Relaxed structures from a DFT study of a Si dangling bond (backed by two Si and one O) near the interface of Al2O3/SiO2 on Si(001)

They can include metastable forms and reference structures, such as a clean host or a free molecule. Learned potentials proposed many of the starting structures, and made any amorphous part.

A periodic cell (Al42H3O119Si118, charge +1), relaxed in HSE06:
282
Lattice="10.8885 0 0 0 10.8885 0 -0.3053 0.1939 35.7492" pbc="T T T"
Si 7.083 7.083 0.093
Si 1.053 6.569 0.283
Si 6.612 1.145 0.433
Si 9.244 9.375 0.407
Si 3.6 3.56 0.546
Si 9.831 4.277 0.535
Si 1.998 1.796 0.636
Si 4.317 9.948 0.565
Si 5.479 8.159 1.536
Si 2.684 5.439 1.613
Si 8.166 5.529 1.606
Si -0.001 8.209 1.643
Si 5.441 2.726 1.736
Si 0.15 2.731 1.773
Si 8.146 10.896 1.783
Si 2.874 0.146 2.027
Si 4.105 6.815 2.927
Si 9.585 1.379 3.046
Si 6.829 4.153 2.991
Si 9.531 6.856 3.044
Si 1.41 4.15 3.143
Si 6.785 9.497 3.069
Si 1.374 9.553 3.055
Si 4.236 1.465 3.317
Si 8.21 2.776 4.36
Si -0.007 5.489 4.432
Si 5.459 5.493 4.362
Si 2.766 8.17 4.358
Si 8.186 8.197 4.425
Si 0.023 10.911 4.427
Si 2.783 2.827 4.524
Si 5.531 10.867 4.522
Si 1.39 1.401 5.781
Si 6.907 1.397 5.781
Si 9.54 4.109 5.785
Si 4.147 4.176 5.828
Si 1.399 6.837 5.754
Si 6.818 6.834 5.759
Si 4.1 9.524 5.791
Si 9.551 9.561 5.786
Si 0.035 2.757 7.147
Si 5.514 2.755 7.112
Si 8.18 5.484 7.125
Si 0.043 8.197 7.112
Si 5.474 8.182 7.148
Si 2.746 10.918 7.123
Si 8.23 0.044 7.163
Si 2.749 5.508 7.157
Si 4.133 1.397 8.456
Si 9.589 1.387 8.52
Si 1.396 4.131 8.516
Si 6.83 4.129 8.485
Si 9.57 6.839 8.478
Si 4.099 6.855 8.521
Si 1.399 9.548 8.477
Si 6.849 9.557 8.499
Si 2.81 2.772 9.835
Si 8.218 2.791 9.811
Si 5.443 5.469 9.846
Si 0.059 10.878 9.848
Si 5.447 10.901 9.831
Si 0.036 5.508 9.876
Si 2.732 8.206 9.873
Si 8.233 8.201 9.858
Si 1.464 1.358 11.131
Si 6.82 1.425 11.093
Si 9.557 4.133 11.203
Si 6.834 6.817 11.165
Si 4.099 9.536 11.236
Si 4.096 4.162 11.27
Si 1.389 6.873 11.281
Si 9.636 9.511 11.253
Si 8.233 0.114 12.382
Si 0.125 2.743 12.417
Si 5.541 2.784 12.514
Si 8.148 5.478 12.56
Si 5.444 8.113 12.552
Si 2.715 10.877 12.599
Si 2.718 5.525 12.681
Si 0.074 8.175 12.759
Si 9.611 1.444 13.712
Si 6.95 9.561 13.671
Si 4.049 1.536 13.81
Si 1.264 4.106 13.936
Si 6.86 4.083 13.975
Si 9.496 6.719 14.021
Si 4.155 6.823 14.105
Si 1.437 9.622 14.179
Si 5.232 10.683 14.659
Si 8.648 3.049 15.098
Si 8.4 8.48 15.129
Si 2.866 3.001 15.213
Si 10.313 4.853 15.232
Si 10.553 10.833 15.236
Si 5.248 5.105 15.357
Si 3.157 8.524 15.433
O 9.606 9.52 15.365
O 4.36 9.665 15.52
O 4.009 4.08 15.599
O 8.26 2.192 16.461
O 2.315 2.363 16.592
H 10.718 5.172 16.627
O 7.697 8.359 16.592
O 10.417 0.657 16.7
O 5.796 5.352 16.857
O 2.955 8.196 17.024
Si 9.162 1.325 17.518
O 7.875 6.251 18.036
Si 8.069 7.833 18.059
Si 2.575 2.375 18.186
O 3.863 10.406 18.228
O 8.29 0.261 18.337
Si 6.508 5.419 18.299
Si 3.267 8.917 18.446
O 4.149 2 18.523
O 9.788 2.427 18.515
O 9.565 8.071 18.619
O 2.307 3.832 18.85
O 1.626 1.282 18.885
O 6.947 4.023 18.975
O 7.072 8.652 19.145
O 1.848 9.044 19.228
Si 4.335 0.605 19.319
O 5.68 6.161 19.417
O 4.209 8.257 19.517
Al 7.598 10.36 19.709
O 5.836 0.242 19.896
Si 9.941 2.714 20.075
Al 5.733 7.731 20.076
O 0.096 3.91 20.264
Si 9.673 8.027 20.252
Si 1.709 4.035 20.352
Al 1.535 1.022 20.588
Si 7.069 3.801 20.577
O 9.167 9.553 20.617
O 3.486 0.708 20.739
O 10.54 1.328 20.813
O 8.533 3.087 20.755
O 0.26 7.889 20.842
Si 1.562 8.777 20.772
O 2.151 5.42 20.95
O 8.916 6.803 20.888
O 5.9 2.814 21.031
O 2.14 2.669 21.237
O 7.796 0.468 21.295
Al 6.238 1.186 21.43
O 1.383 10.269 21.489
O 7.154 5.045 21.638
O 6.046 8.027 21.742
Al 9.483 10.979 21.656
O 2.527 8.144 21.919
Al 3.541 1.928 22.245
Al 8.799 5.633 22.162
Al 2.851 6.382 22.179
O 4.474 5.827 22.511
O 5.137 1.158 22.793
O 9.853 4.521 22.889
Al 6.258 5.942 23.073
Al 2.342 9.934 23.068
Al 5.561 8.634 23.256
O 10 10.885 23.254
O 2.575 0.831 23.369
O 3.341 3.166 23.547
O 4.04 9.55 23.515
O 8.06 6.438 23.557
O 2.322 5.831 23.782
Al 4.001 4.767 23.938
O 5.868 4.531 24.074
O 6.392 9.995 24.102
Al 4.926 10.999 24.176
O 0.492 2.471 24.253
O 5.792 7.272 24.294
Al 10.106 3.747 24.38
Al 10.178 1.162 24.495
Al 2.193 2.194 24.526
O -0.152 7.534 24.469
O 1.663 9.426 24.62
Al 1.033 6.286 24.849
Al 9.006 7.207 24.803
O 8.953 2.366 24.903
O 8.834 8.947 25.031
Al -0.143 9.267 25.24
O -0.069 4.978 25.421
Al 7.326 9.625 25.557
O -0.115 0.158 25.736
O 4.09 4.718 25.712
Al 3.129 9.398 25.693
O 4.147 10.953 25.748
Al 5.923 4.251 25.812
O 3.753 7.778 25.923
O 5.774 2.315 25.983
Al 5.393 7.202 26.024
Al 7.629 2.133 26.223
O 2.661 2.184 26.225
O 7.7 0.241 26.321
O 7.601 3.93 26.386
O 1.488 6.558 26.535
O 8.848 6.752 26.524
O 6.237 8.67 26.633
O 6.283 5.853 26.721
Al 4.319 1.722 26.836
O -0.155 9.07 27.046
Al 0.271 5.355 27.21
Al 3.319 4.7 27.258
Al 7.977 5.388 27.326
O 2.488 9.214 27.344
Al 0.171 10.996 27.477
O 1.639 4.227 27.563
Al 2.625 7.449 27.552
O -0.063 2.071 27.706
Al 9.596 7.935 27.734
O 9.648 4.52 27.824
Al 1.657 2.42 27.882
O 8.107 1.91 27.965
O 4.175 3.32 28
O 3.901 6.21 27.965
O 1.766 0.584 28.074
Al 8.124 10.968 28.071
O 8.183 8.913 28.241
O 4.361 0.707 28.412
Al 9.464 2.866 28.435
Al 6.403 8.766 28.439
O 10.567 6.624 28.491
Al 3.03 10.363 28.51
O 9.78 10.849 28.722
O 4.64 9.031 28.892
O 6.668 10.719 29.004
O 8.081 5.757 29.339
O 6.041 7.139 29.43
O 2.317 7.24 29.419
Si 5.468 0.7 29.714
O 2.257 2.732 29.685
Al 9.899 5.303 29.665
Al 4.134 6.729 29.691
Al 4.034 3.267 29.774
O 9.364 3.556 30.055
O 5.355 2.206 30.225
O 0.805 4.843 30.241
O 2.839 9.887 30.217
O 4.106 5.019 30.438
Si 9.954 10.758 30.369
Si 7.114 6.476 30.467
Si 4.323 9.239 30.52
O 0.567 0.181 30.7
Al 1.229 6.691 30.729
O 9.685 9.221 30.724
O 8.937 0.928 30.94
Si 1.382 3.446 30.941
O 5.15 10.557 30.949
O 10.265 6.641 30.998
O 4.341 7.816 31.179
O 7.866 7.64 31.289
Al 9.44 2.509 31.48
Al 1.704 10.132 31.521
Si 9.413 7.909 31.585
O 6.58 5.602 31.73
O 0.267 2.69 31.752
O 2.705 3.615 31.929
Si 3.379 5.091 31.989
O 2.236 6.158 32.032
O 1.192 8.456 31.963
O 8.318 2.88 32.684
O 2.584 10.947 32.741
O 4.458 5.315 33.134
O 9.827 8.05 33.144
Si 6.044 5.554 33.292
Si 0.509 8.373 33.467
O 0.628 9.882 34.031
Si 7.736 3.12 34.113
O 6.623 4.285 34.061
Si 1.994 10.775 34.205
O 6.314 6.788 34.331
O 1.135 7.358 34.55
O 7.015 1.852 34.817
O 1.56 1.275 34.906
H 3.64 3.979 34.876
H 9.454 10.313 34.996
O 8.945 3.601 35.066
O 3.002 9.841 35.075
O 7.874 8.45 35.586
O 5.165 0.259 35.734
O 10.547 5.598 35.688

A periodic cell (Al42H3O119Si118, net moment 1 μB), relaxed in HSE06:
282
Lattice="10.8885 0 0 0 10.8885 0 -0.3053 0.1939 35.7492" pbc="T T T"
Si 7.09 7.076 0.102
Si 1.056 6.566 0.291
Si 6.616 1.137 0.442
Si 9.248 9.364 0.418
Si 9.835 4.274 0.538
Si 2.001 1.79 0.637
Si 3.604 3.555 0.553
Si 4.322 9.942 0.567
Si 5.482 8.152 1.541
Si 2.687 5.434 1.619
Si 8.171 5.521 1.614
Si 5.444 2.718 1.744
Si 0.002 8.201 1.655
Si 0.151 2.723 1.772
Si 8.149 10.887 1.791
Si 2.875 0.137 2.026
Si 4.108 6.809 2.935
Si 6.832 4.145 3
Si 9.588 1.372 3.052
Si 1.411 4.141 3.147
Si 9.534 6.847 3.055
Si 1.378 9.546 3.064
Si 6.787 9.488 3.078
Si 4.235 1.454 3.322
Si 8.212 2.767 4.37
Si -0.004 5.479 4.441
Si 5.461 5.485 4.371
Si 2.769 8.163 4.369
Si 8.188 8.189 4.436
Si 0.027 10.905 4.436
Si 2.784 2.819 4.531
Si 5.53 10.857 4.53
Si 1.392 1.394 5.792
Si 6.905 1.387 5.788
Si 9.543 4.101 5.795
Si 4.148 4.168 5.836
Si 1.402 6.829 5.764
Si 6.821 6.826 5.771
Si 4.102 9.516 5.805
Si 9.554 9.554 5.795
Si 5.515 2.745 7.122
Si 8.182 5.474 7.137
Si 0.046 8.19 7.123
Si 2.748 10.91 7.138
Si 0.036 2.748 7.16
Si 2.753 5.5 7.168
Si 5.477 8.173 7.164
Si 8.228 10.924 7.171
Si 4.136 1.389 8.472
Si 9.585 1.377 8.528
Si 1.402 4.121 8.526
Si 6.831 4.117 8.497
Si 4.101 6.844 8.537
Si 9.572 6.832 8.489
Si 1.401 9.54 8.492
Si 6.852 9.55 8.515
Si 8.215 2.777 9.823
Si 5.45 10.893 9.849
Si 2.807 2.76 9.851
Si 0.041 5.502 9.884
Si 5.447 5.455 9.863
Si 2.744 8.206 9.89
Si 8.234 8.19 9.874
Si 0.053 10.871 9.859
Si 1.461 1.339 11.143
Si 6.822 1.415 11.116
Si 9.557 4.126 11.205
Si 6.824 6.817 11.18
Si 4.101 4.142 11.289
Si 1.396 6.868 11.288
Si 4.102 9.537 11.264
Si 9.631 9.505 11.272
Si 8.212 0.081 12.414
Si 0.126 2.735 12.417
Si 5.522 2.746 12.545
Si 8.151 5.474 12.557
Si 5.473 8.135 12.578
Si 2.732 10.9 12.615
Si 2.725 5.519 12.687
Si 0.086 8.172 12.769
Si 9.611 1.43 13.705
Si 6.875 9.614 13.74
Si 4.115 1.426 13.867
Si 1.287 4.081 13.934
Si 6.865 4.071 13.962
Si 9.497 6.72 14.018
Si 4.165 6.829 14.098
Si 1.463 9.619 14.178
Si 8.661 3.05 15.083
Si 8.388 8.5 15.095
Si 5.422 10.828 15.084
Si 2.918 2.956 15.175
Si 10.33 4.846 15.211
Si 10.564 10.818 15.226
Si 5.253 5.101 15.335
Si 3.209 8.548 15.435
O 9.618 9.509 15.381
O 4.021 4.075 15.597
O 4.396 9.648 15.573
O 8.286 2.217 16.466
O 2.336 2.368 16.581
H 10.722 5.158 16.613
O 7.714 8.34 16.584
O 10.43 0.653 16.694
O 5.812 5.356 16.839
O 2.962 8.177 17.029
Si 9.18 1.33 17.501
Si 8.083 7.828 18.045
O 7.881 6.247 18.064
Si 2.584 2.382 18.166
O 3.853 10.41 18.236
O 8.314 0.276 18.346
Si 6.505 5.417 18.282
Si 3.279 8.909 18.435
O 4.154 2.012 18.537
O 9.81 2.426 18.512
O 9.576 8.066 18.62
O 2.31 3.835 18.85
O 1.635 1.293 18.88
O 6.941 4.021 18.968
O 7.085 8.648 19.149
O 1.857 9.032 19.226
Si 4.337 0.609 19.312
O 5.667 6.153 19.403
O 4.222 8.281 19.536
Al 7.605 10.362 19.69
O 5.84 0.242 19.894
Si 9.945 2.713 20.067
Al 5.743 7.72 20.064
Si 9.678 8.025 20.247
O 0.097 3.91 20.276
Si 1.711 4.034 20.346
Al 1.541 1.027 20.575
Si 7.072 3.803 20.565
O 9.174 9.551 20.618
O 3.493 0.71 20.743
O 10.546 1.33 20.816
O 8.537 3.089 20.75
O 0.264 7.892 20.85
Si 1.565 8.778 20.765
O 8.926 6.804 20.894
O 5.905 2.819 21.037
O 2.144 5.42 20.951
O 2.143 2.671 21.241
O 7.8 0.463 21.296
Al 6.245 1.188 21.416
O 1.388 10.272 21.484
O 7.157 5.047 21.628
Al 9.489 10.977 21.646
O 6.052 7.951 21.757
O 2.523 8.15 21.927
Al 3.549 1.926 22.231
Al 8.799 5.631 22.157
Al 2.843 6.384 22.174
O 4.464 5.825 22.504
O 5.148 1.157 22.786
O 9.853 4.528 22.898
Al 6.252 5.966 23.036
Al 2.347 9.925 23.054
Al 5.566 8.625 23.247
O 10.005 10.878 23.25
O 2.595 0.824 23.373
O 3.353 3.162 23.544
O 8.06 6.446 23.549
O 4.044 9.54 23.511
O 2.322 5.831 23.782
Al 4.009 4.767 23.927
O 5.875 4.55 24.06
O 6.393 9.991 24.09
O 0.501 2.47 24.249
Al 4.922 10.996 24.159
O 5.791 7.272 24.296
Al 10.113 3.746 24.379
Al 10.186 1.16 24.482
Al 2.204 2.191 24.515
O -0.15 7.535 24.468
O 1.668 9.427 24.614
Al 1.033 6.286 24.845
Al 9.006 7.21 24.792
O 8.962 2.363 24.9
O 8.835 8.949 25.03
Al -0.14 9.27 25.23
O -0.063 4.975 25.424
Al 7.325 9.627 25.547
O -0.111 0.161 25.73
O 4.099 4.72 25.705
Al 3.134 9.399 25.684
O 4.159 10.952 25.741
Al 5.935 4.259 25.793
O 3.757 7.78 25.927
O 5.782 2.324 25.98
Al 5.397 7.201 26.02
Al 7.636 2.136 26.214
O 2.667 2.183 26.219
O 7.698 0.242 26.315
O 7.612 3.935 26.372
O 1.491 6.561 26.532
O 8.851 6.753 26.517
O 6.241 8.67 26.63
O 6.288 5.853 26.721
Al 4.326 1.723 26.826
O -0.151 9.073 27.039
Al 0.277 5.357 27.207
Al 3.327 4.7 27.25
Al 7.983 5.39 27.318
O 2.491 9.217 27.338
Al 2.631 7.451 27.546
Al 0.176 10.996 27.469
O 1.647 4.229 27.558
O -0.058 2.074 27.704
Al 9.6 7.937 27.725
O 9.652 4.522 27.823
Al 1.664 2.422 27.874
O 8.113 1.912 27.957
O 4.176 3.319 27.996
O 3.904 6.209 27.963
O 1.769 0.586 28.07
Al 8.128 10.97 28.063
O 8.186 8.914 28.237
O 4.365 0.708 28.405
Al 9.469 2.867 28.433
Al 6.407 8.766 28.433
O 10.568 6.627 28.486
Al 3.033 10.365 28.505
O 9.785 10.851 28.714
O 4.644 9.034 28.888
O 6.673 10.722 28.999
O 8.085 5.759 29.336
O 6.044 7.141 29.427
O 2.321 7.242 29.415
Si 5.471 0.701 29.707
O 2.259 2.733 29.679
Al 9.902 5.306 29.662
Al 4.136 6.729 29.688
Al 4.035 3.268 29.77
O 9.365 3.557 30.054
O 5.357 2.207 30.219
O 0.808 4.846 30.236
O 2.841 9.887 30.212
O 4.11 5.019 30.433
Si 9.96 10.757 30.361
Si 7.117 6.477 30.465
Si 4.324 9.241 30.515
O 0.572 0.177 30.698
Al 1.233 6.701 30.732
O 9.688 9.22 30.714
O 8.942 0.929 30.929
Si 1.385 3.449 30.934
O 5.153 10.558 30.942
O 10.267 6.642 30.994
O 4.343 7.818 31.174
O 7.868 7.644 31.283
Al 9.443 2.509 31.479
Al 1.708 10.128 31.524
Si 9.416 7.912 31.581
O 0.271 2.689 31.744
O 6.584 5.604 31.727
O 2.711 3.614 31.92
Si 3.385 5.09 31.986
O 2.24 6.154 32.028
O 1.195 8.447 31.955
O 8.321 2.864 32.685
O 2.6 10.944 32.733
O 4.463 5.319 33.128
O 9.829 8.056 33.137
Si 6.051 5.55 33.294
Si 0.512 8.372 33.466
O 6.619 4.268 34.045
O 0.64 9.887 34.006
Si 7.741 3.112 34.116
Si 2.009 10.776 34.2
O 6.326 6.778 34.332
O 1.132 7.359 34.55
O 7.024 1.846 34.825
O 1.574 1.275 34.897
H 3.639 3.971 34.88
H 9.464 10.299 35.005
O 8.949 3.614 35.054
O 3.012 9.836 35.067
O 7.881 8.441 35.583
O 5.168 0.255 35.73
O 10.551 5.595 35.684

A periodic cell (Al42H3O119Si118, charge -1), relaxed in HSE06:
282
Lattice="10.8885 0 0 0 10.8885 0 -0.3053 0.1939 35.7492" pbc="T T T"
Si 7.095 7.073 0.11
Si 1.058 6.567 0.296
Si 9.25 9.36 0.425
Si 6.619 1.135 0.451
Si 9.838 4.278 0.539
Si 2.005 1.789 0.636
Si 3.607 3.554 0.557
Si 4.326 9.942 0.568
Si 5.484 8.151 1.544
Si 2.691 5.434 1.622
Si 8.175 5.519 1.621
Si 5.447 2.717 1.75
Si 0.005 8.2 1.662
Si 0.152 2.721 1.77
Si 8.151 10.884 1.796
Si 2.876 0.136 2.025
Si 4.111 6.809 2.941
Si 6.835 4.144 3.008
Si 9.591 1.372 3.056
Si 1.412 4.14 3.15
Si 9.537 6.845 3.064
Si 1.382 9.546 3.07
Si 6.789 9.486 3.085
Si 4.236 1.452 3.325
Si 8.216 2.766 4.378
Si -0.001 5.477 4.449
Si 5.465 5.486 4.379
Si 2.773 8.164 4.377
Si 8.191 8.188 4.444
Si 0.03 10.905 4.442
Si 2.786 2.818 4.536
Si 5.532 10.857 4.536
Si 1.395 1.394 5.801
Si 6.907 1.387 5.796
Si 9.546 4.1 5.805
Si 4.15 4.167 5.843
Si 1.405 6.829 5.772
Si 6.823 6.825 5.781
Si 4.105 9.516 5.815
Si 9.556 9.556 5.803
Si 5.517 2.746 7.133
Si 8.185 5.473 7.148
Si 0.049 8.192 7.131
Si 2.752 10.911 7.148
Si 0.039 2.748 7.17
Si 2.757 5.501 7.176
Si 5.48 8.174 7.175
Si 8.23 10.924 7.18
Si 4.14 1.389 8.484
Si 9.588 1.377 8.54
Si 1.407 4.12 8.535
Si 6.832 4.119 8.51
Si 4.105 6.844 8.549
Si 9.573 6.836 8.498
Si 1.402 9.541 8.504
Si 6.854 9.553 8.527
Si 8.211 2.771 9.834
Si 2.811 2.76 9.865
Si 0.045 5.505 9.889
Si 5.451 5.459 9.88
Si 2.751 8.21 9.9
Si 8.237 8.193 9.887
Si 0.057 10.874 9.874
Si 5.451 10.893 9.866
Si 6.824 1.414 11.138
Si 1.475 1.333 11.162
Si 9.559 4.127 11.205
Si 6.819 6.835 11.199
Si 4.112 4.135 11.305
Si 1.401 6.87 11.294
Si 4.102 9.539 11.282
Si 9.628 9.513 11.287
Si 0.128 2.736 12.415
Si 8.186 10.944 12.444
Si 5.5 2.716 12.575
Si 8.152 5.478 12.554
Si 5.497 8.173 12.608
Si 2.766 10.925 12.644
Si 2.732 5.518 12.688
Si 0.091 8.178 12.771
Si 9.605 1.429 13.692
Si 6.78 9.716 13.825
Si 1.306 4.067 13.93
Si 6.866 4.067 13.949
Si 4.215 1.328 13.951
Si 9.488 6.738 14.009
Si 4.167 6.838 14.091
Si 1.477 9.621 14.176
Si 2.958 2.913 15.14
Si 8.672 3.063 15.067
Si 8.351 8.535 15.056
Si 10.341 4.856 15.186
Si 10.564 10.816 15.209
Si 5.25 5.1 15.316
Si 3.232 8.56 15.438
O 9.606 9.517 15.368
Si 5.525 10.91 15.473
O 4.026 4.069 15.582
O 4.409 9.63 15.599
O 8.314 2.254 16.47
O 2.337 2.38 16.569
H 10.72 5.162 16.595
O 7.732 8.316 16.572
O 10.437 0.653 16.683
O 5.807 5.363 16.829
O 2.942 8.154 17.033
Si 9.196 1.344 17.484
Si 8.092 7.818 18.028
Si 2.574 2.392 18.147
O 7.878 6.239 18.085
O 3.797 10.414 18.244
Si 6.493 5.417 18.269
O 8.35 0.299 18.365
Si 3.262 8.897 18.424
O 4.138 2.026 18.549
O 9.832 2.438 18.504
O 9.58 8.054 18.625
O 2.294 3.84 18.848
O 1.623 1.307 18.873
O 6.922 4.018 18.963
O 7.09 8.646 19.141
O 1.839 9 19.226
Si 4.325 0.611 19.29
O 5.655 6.15 19.398
O 4.218 8.296 19.538
Al 7.596 10.366 19.659
O 5.829 0.24 19.877
Al 5.742 7.723 20.042
Si 9.942 2.714 20.057
Si 9.671 8.022 20.248
O 0.086 3.913 20.297
Si 1.701 4.032 20.341
Al 1.537 1.028 20.56
Si 7.062 3.799 20.553
O 9.167 9.545 20.618
O 3.49 0.71 20.738
O 8.53 3.088 20.741
O 10.54 1.33 20.817
Si 1.552 8.773 20.763
O 8.92 6.8 20.898
O 0.249 7.892 20.878
O 5.897 2.819 21.041
O 2.134 5.418 20.955
O 2.136 2.67 21.243
O 7.787 0.456 21.288
Al 6.234 1.181 21.393
O 1.386 10.273 21.478
O 7.151 5.041 21.625
Al 9.478 10.975 21.63
O 6.042 7.928 21.751
O 2.515 8.153 21.934
Al 8.793 5.622 22.148
Al 3.549 1.922 22.211
Al 2.836 6.385 22.168
O 4.455 5.824 22.502
O 5.145 1.149 22.774
O 9.848 4.53 22.906
Al 6.245 5.973 23.012
Al 2.344 9.916 23.039
Al 5.564 8.622 23.234
O 9.991 10.874 23.24
O 2.605 0.814 23.374
O 3.358 3.156 23.538
O 8.055 6.444 23.543
O 4.036 9.526 23.525
O 2.319 5.829 23.78
Al 4.008 4.764 23.917
O 5.874 4.558 24.053
O 6.386 9.991 24.081
Al 4.911 10.995 24.144
O 0.501 2.465 24.245
O 5.791 7.275 24.289
Al 10.115 3.742 24.378
Al 10.183 1.157 24.468
Al 2.206 2.185 24.503
O -0.155 7.532 24.468
O 1.662 9.425 24.606
Al 1.029 6.282 24.839
Al 8.999 7.208 24.78
O 8.963 2.36 24.9
O 8.831 8.947 25.027
Al -0.143 9.269 25.218
O -0.061 4.97 25.424
Al 7.319 9.629 25.534
O -0.117 0.16 25.722
O 4.098 4.717 25.698
Al 3.138 9.395 25.664
O 4.162 10.953 25.737
Al 5.935 4.261 25.782
O 3.759 7.775 25.927
O 5.782 2.326 25.977
Al 5.401 7.201 26.008
Al 7.635 2.136 26.208
O 2.665 2.181 26.212
O 7.694 0.24 26.31
O 7.612 3.935 26.368
O 1.49 6.56 26.527
O 8.848 6.753 26.51
O 6.241 8.671 26.623
O 6.286 5.854 26.718
Al 4.325 1.719 26.814
O -0.153 9.073 27.031
Al 3.326 4.697 27.242
Al 0.277 5.356 27.203
Al 7.981 5.39 27.311
O 2.492 9.218 27.322
Al 2.635 7.451 27.533
Al 0.174 10.993 27.458
O 1.646 4.228 27.554
O -0.059 2.075 27.701
Al 9.597 7.936 27.714
O 9.651 4.523 27.821
Al 1.663 2.42 27.865
O 8.113 1.911 27.951
O 4.173 3.316 27.991
O 3.9 6.204 27.96
O 1.765 0.584 28.063
Al 8.127 10.967 28.056
O 8.185 8.913 28.233
O 4.362 0.707 28.398
Al 9.468 2.867 28.43
Al 6.405 8.764 28.425
O 10.565 6.628 28.479
Al 3.03 10.362 28.493
O 9.785 10.849 28.706
O 4.641 9.033 28.879
O 6.671 10.722 28.992
O 8.083 5.761 29.332
O 6.042 7.142 29.423
O 2.319 7.244 29.408
Si 5.467 0.7 29.698
O 2.256 2.732 29.672
Al 9.901 5.308 29.656
Al 4.132 6.727 29.682
Al 4.032 3.267 29.763
O 9.361 3.559 30.05
O 5.354 2.205 30.212
O 0.806 4.848 30.23
O 2.836 9.887 30.203
O 4.11 5.018 30.428
Si 9.961 10.758 30.354
Si 7.115 6.478 30.462
Si 4.319 9.241 30.506
O 0.571 0.176 30.697
Al 1.232 6.709 30.73
O 9.686 9.222 30.707
O 8.942 0.932 30.915
Si 1.384 3.45 30.927
O 5.15 10.557 30.932
O 10.266 6.644 30.988
O 4.339 7.819 31.166
O 7.868 7.646 31.277
Al 9.441 2.509 31.476
Al 1.708 10.127 31.523
Si 9.415 7.914 31.576
O 0.27 2.69 31.736
O 6.585 5.606 31.724
O 2.711 3.613 31.912
O 1.194 8.442 31.946
Si 3.386 5.089 31.982
O 2.24 6.151 32.021
O 8.321 2.851 32.685
O 2.612 10.943 32.723
O 4.464 5.324 33.12
O 9.831 8.061 33.13
Si 6.053 5.55 33.295
Si 0.514 8.373 33.464
O 6.612 4.256 34.029
O 0.65 9.895 33.983
Si 7.743 3.109 34.118
Si 2.022 10.779 34.195
O 6.333 6.772 34.332
O 1.13 7.364 34.549
O 7.033 1.844 34.831
O 1.585 1.277 34.888
H 3.641 3.968 34.882
O 8.95 3.632 35.041
H 9.47 10.291 35.01
O 3.021 9.836 35.058
O 7.886 8.437 35.578
O 5.171 0.256 35.725
O 10.554 5.598 35.679
